Relaxed structures from a DFT study of interstitial O at the asymmetric 35.4° grain boundary (1 -4 1)/(-11 -4 5) (Σ27) in fcc Rh

They can include metastable forms and reference structures, such as a clean host or a free molecule. Learned potentials proposed many of the starting structures, and made any amorphous part.

The boundary with its guest (O2Rh222), relaxed in r2SCAN:
224
Lattice="8.0623 0 0.0048 2.6874 11.4019 -0.0013 0.4439 1.1708 33.9848" pbc="T T T"
Rh 1.344 5.701 0
Rh 6.732 5.703 0.015
Rh 2.684 1.284 0.499
Rh 5.371 1.274 0.452
Rh 8.068 1.272 0.461
Rh 6.715 8.217 0.845
Rh 4.029 8.22 0.86
Rh 9.397 8.225 0.867
Rh 2.68 3.817 1.38
Rh 5.38 3.817 1.381
Rh 8.083 3.798 1.365
Rh 4.029 10.774 1.781
Rh 6.725 10.762 1.76
Rh 9.388 10.777 1.769
Rh 2.682 6.322 2.246
Rh 5.377 6.324 2.239
Rh 8.06 6.32 2.251
Rh 1.357 1.926 2.745
Rh 4.042 1.898 2.719
Rh 6.706 1.902 2.702
Rh 8.046 8.846 3.077
Rh 2.642 8.853 3.064
Rh 5.396 8.855 3.075
Rh 4.011 4.404 3.599
Rh 6.749 4.401 3.6
Rh 1.368 4.44 3.658
Rh 5.425 11.422 4.006
Rh 8.043 11.375 4.019
Rh 10.698 11.427 3.985
Rh 3.904 7.002 4.437
Rh 6.859 7.011 4.471
Rh 9.427 6.944 4.563
Rh 5.397 2.486 4.971
Rh 8.051 2.543 5.004
Rh 2.736 2.563 5.083
Rh 4.015 9.584 5.113
Rh 9.317 9.47 5.282
Rh 6.635 9.503 5.472
O 5.376 6.843 5.734
Rh 5.366 4.847 5.786
Rh 8.123 5.078 5.908
Rh 2.677 5.106 6.045
Rh 1.369 0.618 6.114
Rh 6.752 0.604 6.264
Rh 4.07 0.631 6.364
Rh 8.087 7.634 6.781
Rh 4.689 8.152 7.059
Rh 2.704 9.888 7.255
Rh 1.176 2.975 7.353
Rh 4.111 3.067 7.405
Rh 8.193 10.109 7.579
Rh 6.7 4.172 7.801
Rh 2.38 7.291 7.865
Rh 4.608 5.701 7.985
Rh 5.771 10.29 8.092
Rh 1.099 0.462 8.54
Rh 6.937 1.806 8.468
Rh 2.43 4.751 8.807
Rh 8.25 6.177 8.882
Rh 6.184 7.736 9.032
Rh 4.675 0.793 9.243
Rh 3.821 9.158 9.365
Rh 9.688 10.752 9.5
Rh 2.556 2.292 9.627
Rh 8.308 3.713 9.814
Rh 6.044 5.222 10.061
Rh 3.795 6.701 10.182
Rh 9.604 8.141 10.249
Rh 7.415 9.687 10.318
Rh 5.171 11.138 10.58
Rh 8.275 1.255 10.788
Rh 6.005 2.678 10.828
Rh 3.831 4.163 11.022
Rh 1.564 5.628 11.156
Rh 7.401 7.136 11.308
Rh 5.192 8.599 11.5
Rh 2.917 10.075 11.671
Rh 8.732 11.583 11.771
Rh 3.82 1.622 11.885
Rh 1.587 3.113 12.069
Rh 7.403 4.589 12.22
Rh 5.164 6.075 12.387
Rh 2.9 7.544 12.533
Rh 8.725 9.027 12.621
Rh 6.517 10.51 12.799
Rh 1.578 0.582 12.962
Rh 7.385 2.072 13.127
Rh 5.154 3.534 13.244
Rh 2.919 5.016 13.407
Rh 8.739 6.488 13.559
Rh 6.519 7.971 13.715
Rh 4.271 9.444 13.861
Rh 10.072 10.932 14.011
Rh 5.153 1.01 14.161
Rh 2.925 2.477 14.295
Rh 8.748 3.955 14.456
Rh 6.504 5.435 14.608
Rh 4.255 6.924 14.754
Rh 10.071 8.397 14.9
Rh 7.849 9.871 15.06
Rh 5.609 11.344 15.189
Rh 0.673 1.431 15.345
Rh 6.499 2.907 15.511
Rh 4.265 4.384 15.647
Rh 2.026 5.858 15.786
Rh 7.85 7.336 15.959
Rh 5.608 8.813 16.098
Rh 3.361 10.294 16.232
Rh 9.19 11.777 16.403
Rh 4.261 1.848 16.546
Rh 2.026 3.321 16.687
Rh 7.852 4.802 16.842
Rh 5.607 6.282 16.992
Rh 3.361 7.762 17.143
Rh 9.188 9.243 17.298
Rh 6.953 10.716 17.439
Rh 2.023 0.787 17.582
Rh 7.853 2.27 17.753
Rh 5.605 3.751 17.887
Rh 3.364 5.228 18.026
Rh 9.188 6.706 18.199
Rh 6.949 8.18 18.338
Rh 4.715 9.657 18.474
Rh 10.541 11.133 18.64
Rh 5.605 1.22 18.796
Rh 3.364 2.693 18.925
Rh 1.143 4.167 19.085
Rh 6.959 5.64 19.231
Rh 4.71 7.129 19.376
Rh 2.466 8.609 19.528
Rh 8.289 10.087 19.69
Rh 6.061 11.554 19.824
Rh 1.141 1.632 19.974
Rh 6.943 3.12 20.124
Rh 4.694 4.593 20.27
Rh 2.475 6.076 20.426
Rh 8.294 7.548 20.578
Rh 6.06 9.03 20.741
Rh 3.829 10.491 20.858
Rh 9.636 11.982 21.023
Rh 4.697 2.054 21.186
Rh 2.488 3.537 21.364
Rh 8.313 5.02 21.452
Rh 6.05 6.489 21.598
Rh 3.811 7.975 21.765
Rh 9.626 9.451 21.916
Rh 7.393 10.942 22.1
Rh 2.482 0.981 22.213
Rh 8.297 2.489 22.314
Rh 6.021 3.965 22.485
Rh 3.813 5.428 22.676
Rh 9.65 6.936 22.829
Rh 7.383 8.401 22.963
Rh 5.209 9.886 23.157
Rh 2.938 11.309 23.197
Rh 6.043 1.426 23.405
Rh 3.799 2.877 23.667
Rh 1.61 4.423 23.736
Rh 7.418 5.863 23.802
Rh 5.169 7.341 23.924
Rh 2.906 8.851 24.171
Rh 8.658 10.272 24.357
Rh 1.526 1.812 24.485
Rh 7.393 3.406 24.62
Rh 6.539 11.771 24.742
Rh 5.03 4.828 24.953
Rh 2.964 6.387 25.103
Rh 8.784 7.813 25.177
Rh 10.115 12.102 25.444
Rh 4.277 10.758 25.517
Rh 5.442 2.274 25.892
Rh 6.606 6.863 25.999
Rh 8.834 5.273 26.12
Rh 4.514 8.392 26.184
Rh 3.021 2.455 26.406
Rh 7.103 9.497 26.58
Rh 10.038 9.589 26.632
Rh 8.51 2.676 26.729
Rh 6.524 4.412 26.926
Rh 3.127 4.93 27.204
Rh 7.144 11.933 27.621
Rh 4.462 11.96 27.721
Rh 8.537 7.458 27.94
Rh 9.845 11.946 27.871
Rh 3.091 7.486 28.077
Rh 5.848 7.717 28.199
O 5.818 5.73 28.254
Rh 4.579 3.061 28.513
Rh 1.897 3.094 28.703
Rh 7.199 2.98 28.872
Rh 8.478 10.001 28.902
Rh 3.163 10.021 28.981
Rh 5.817 10.078 29.013
Rh 1.787 5.62 29.422
Rh 4.355 5.552 29.514
Rh 7.31 5.562 29.548
Rh 0.516 1.137 30
Rh 5.789 1.142 29.979
Rh 3.171 1.189 29.965
Rh 9.846 8.124 30.327
Rh 4.465 8.163 30.385
Rh 7.203 8.16 30.385
Rh 3.168 3.718 30.907
Rh 5.818 3.709 30.91
Rh 8.572 3.711 30.921
Rh 9.857 10.638 31.24
Rh 4.508 10.662 31.283
Rh 7.172 10.666 31.266
Rh 3.154 6.244 31.734
Rh 5.837 6.24 31.746
Rh 8.532 6.242 31.739
Rh 1.825 1.787 32.216
Rh 4.489 1.802 32.225
Rh 7.185 1.79 32.204
Rh 5.834 8.747 32.604
Rh 8.534 8.747 32.605
Rh 3.131 8.766 32.62
Rh 1.817 4.338 33.118
Rh 4.499 4.346 33.14
Rh 7.185 4.344 33.125
Rh 3.146 11.292 33.524
Rh 5.843 11.29 33.533
Rh 8.53 11.28 33.486
Rh 4.482 6.861 33.97

The boundary with its guests taken out again (Rh222), relaxed in r2SCAN:
222
Lattice="8.0623 0 -0.0088 2.6874 11.4019 -0.0024 0.4272 1.1636 33.8305" pbc="T T T"
Rh 1.344 5.701 0
Rh 6.723 5.709 0.017
Rh 2.685 1.286 0.496
Rh 5.372 1.27 0.458
Rh 8.066 1.272 0.457
Rh 6.715 8.225 0.849
Rh 4.024 8.22 0.862
Rh 9.401 8.227 0.878
Rh 2.688 3.815 1.376
Rh 5.38 3.811 1.379
Rh 8.085 3.799 1.36
Rh 4.031 10.77 1.776
Rh 6.723 10.76 1.761
Rh 9.394 10.775 1.772
Rh 2.677 6.328 2.239
Rh 5.366 6.33 2.236
Rh 8.064 6.328 2.248
Rh 1.353 1.921 2.737
Rh 4.037 1.902 2.727
Rh 6.716 1.917 2.697
Rh 5.382 8.846 3.076
Rh 8.039 8.846 3.082
Rh 2.674 8.851 3.095
Rh 1.368 4.443 3.645
Rh 4.007 4.421 3.614
Rh 6.759 4.41 3.585
Rh 5.399 11.402 3.994
Rh 8.052 11.415 4.011
Rh 10.721 11.39 3.991
Rh 3.973 6.962 4.474
Rh 6.738 6.969 4.465
Rh 9.425 6.958 4.551
Rh 8.04 2.535 4.979
Rh 2.722 2.557 5.049
Rh 5.396 2.552 5.003
Rh 4.046 9.499 5.242
Rh 6.695 9.508 5.343
Rh 9.324 9.478 5.259
Rh 5.398 5.097 5.668
Rh 8.106 5.092 5.859
Rh 2.687 5.116 6.002
Rh 1.357 0.626 6.097
Rh 6.722 0.605 6.246
Rh 4.065 0.653 6.349
Rh 5.299 7.671 6.577
Rh 8.016 7.637 6.716
Rh 1.147 2.979 7.304
Rh 2.614 9.879 7.258
Rh 4.041 3.082 7.353
Rh 5.494 10.11 7.645
Rh 8.066 10.103 7.568
Rh 6.64 4.141 7.687
Rh 2.474 7.328 7.71
Rh 4.571 5.66 7.939
Rh 6.912 1.799 8.421
Rh 1.051 0.41 8.508
Rh 2.376 4.772 8.725
Rh 8.221 6.205 8.789
Rh 6.032 7.754 9.009
Rh 4.608 0.791 9.158
Rh 3.767 9.168 9.322
Rh 9.608 10.76 9.459
Rh 2.5 2.29 9.566
Rh 8.259 3.721 9.734
Rh 6.033 5.216 9.962
Rh 3.762 6.712 10.105
Rh 9.562 8.134 10.122
Rh 7.36 9.681 10.245
Rh 5.158 11.137 10.502
Rh 8.234 1.256 10.723
Rh 5.958 2.674 10.746
Rh 3.794 4.166 10.942
Rh 1.523 5.635 11.072
Rh 7.372 7.143 11.213
Rh 5.163 8.603 11.434
Rh 2.886 10.08 11.597
Rh 8.687 11.585 11.72
Rh 3.788 1.627 11.813
Rh 1.548 3.117 11.989
Rh 7.361 4.584 12.141
Rh 5.131 6.07 12.302
Rh 2.866 7.545 12.445
Rh 8.693 9.023 12.544
Rh 6.478 10.509 12.728
Rh 1.546 0.586 12.887
Rh 7.347 2.076 13.056
Rh 5.116 3.538 13.172
Rh 2.883 5.018 13.326
Rh 8.701 6.487 13.474
Rh 6.484 7.968 13.641
Rh 4.234 9.446 13.79
Rh 10.042 10.927 13.929
Rh 5.118 1.01 14.091
Rh 2.889 2.48 14.219
Rh 8.711 3.958 14.378
Rh 6.469 5.437 14.529
Rh 4.219 6.924 14.673
Rh 10.034 8.395 14.817
Rh 7.819 9.871 14.984
Rh 5.576 11.344 15.115
Rh 0.639 1.429 15.262
Rh 6.463 2.911 15.438
Rh 4.227 4.387 15.57
Rh 1.988 5.86 15.709
Rh 7.814 7.337 15.88
Rh 5.574 8.813 16.019
Rh 3.322 10.295 16.158
Rh 9.153 11.78 16.332
Rh 4.224 1.851 16.471
Rh 1.987 3.323 16.607
Rh 7.816 4.804 16.769
Rh 5.57 6.283 16.915
Rh 3.324 7.763 17.062
Rh 9.154 9.243 17.224
Rh 6.916 10.716 17.36
Rh 1.987 0.787 17.499
Rh 7.818 2.272 17.673
Rh 5.566 3.754 17.812
Rh 3.326 5.23 17.951
Rh 9.152 6.707 18.122
Rh 6.914 8.18 18.261
Rh 4.677 9.656 18.393
Rh 10.501 11.138 18.569
Rh 5.564 1.223 18.716
Rh 3.321 2.696 18.847
Rh 1.106 4.172 19.014
Rh 6.922 5.643 19.158
Rh 4.672 7.13 19.302
Rh 2.429 8.609 19.453
Rh 8.251 10.087 19.611
Rh 6.023 11.557 19.74
Rh 1.098 1.64 19.902
Rh 6.906 3.121 20.041
Rh 4.656 4.598 20.19
Rh 2.439 6.079 20.357
Rh 8.257 7.549 20.505
Rh 6.025 9.029 20.659
Rh 3.793 10.491 20.775
Rh 9.595 11.981 20.944
Rh 4.662 2.058 21.103
Rh 2.447 3.544 21.287
Rh 8.275 5.022 21.386
Rh 6.009 6.497 21.529
Rh 3.78 7.982 21.689
Rh 9.592 9.45 21.842
Rh 7.352 10.94 22.018
Rh 2.454 0.982 22.111
Rh 8.254 2.487 22.234
Rh 5.977 3.964 22.397
Rh 3.768 5.424 22.617
Rh 9.617 6.932 22.759
Rh 7.346 8.4 22.889
Rh 5.182 9.893 23.085
Rh 2.906 11.311 23.108
Rh 5.982 1.43 23.329
Rh 3.78 2.886 23.586
Rh 1.578 4.433 23.709
Rh 7.378 5.855 23.726
Rh 5.107 7.351 23.869
Rh 2.881 8.846 24.097
Rh 8.64 10.277 24.265
Rh 1.532 1.807 24.372
Rh 7.374 3.399 24.509
Rh 6.532 11.776 24.673
Rh 5.109 4.813 24.822
Rh 2.919 6.362 25.042
Rh 8.765 7.795 25.106
Rh 10.089 12.157 25.323
Rh 4.228 10.768 25.41
Rh 6.569 6.907 25.892
Rh 8.666 5.239 26.121
Rh 4.5 8.425 26.144
Rh 5.646 2.457 26.185
Rh 3.074 2.464 26.263
Rh 7.099 9.485 26.478
Rh 9.993 9.588 26.527
Rh 8.527 2.688 26.572
Rh 3.124 4.93 27.115
Rh 5.841 4.896 27.253
Rh 7.075 11.914 27.482
Rh 4.418 11.962 27.585
Rh 9.783 11.941 27.734
Rh 8.453 7.451 27.829
Rh 3.034 7.475 27.972
Rh 5.742 7.47 28.163
Rh 4.445 3.059 28.488
Rh 1.816 3.089 28.572
Rh 7.094 3.068 28.589
Rh 5.744 10.015 28.828
Rh 8.419 10.01 28.782
Rh 3.1 10.032 28.852
Rh 1.715 5.609 29.28
Rh 4.402 5.598 29.366
Rh 7.167 5.605 29.357
Rh 0.419 1.177 29.84
Rh 3.088 1.152 29.82
Rh 5.741 1.165 29.837
Rh 7.133 8.145 30.217
Rh 9.772 8.124 30.186
Rh 4.381 8.157 30.246
Rh 3.101 3.721 30.749
Rh 8.467 3.716 30.736
Rh 5.759 3.721 30.755
Rh 9.787 10.646 31.094
Rh 4.425 10.65 31.134
Rh 7.103 10.665 31.104
Rh 3.076 6.239 31.583
Rh 5.774 6.237 31.595
Rh 8.463 6.239 31.592
Rh 1.746 1.792 32.059
Rh 4.417 1.807 32.07
Rh 7.109 1.797 32.055
Rh 3.056 8.768 32.471
Rh 5.761 8.756 32.452
Rh 8.452 8.752 32.455
Rh 1.739 4.34 32.953
Rh 4.425 4.342 32.982
Rh 7.116 4.347 32.969
Rh 8.455 11.281 33.335
Rh 3.074 11.295 33.374
Rh 5.768 11.297 33.373
Rh 4.417 6.858 33.814
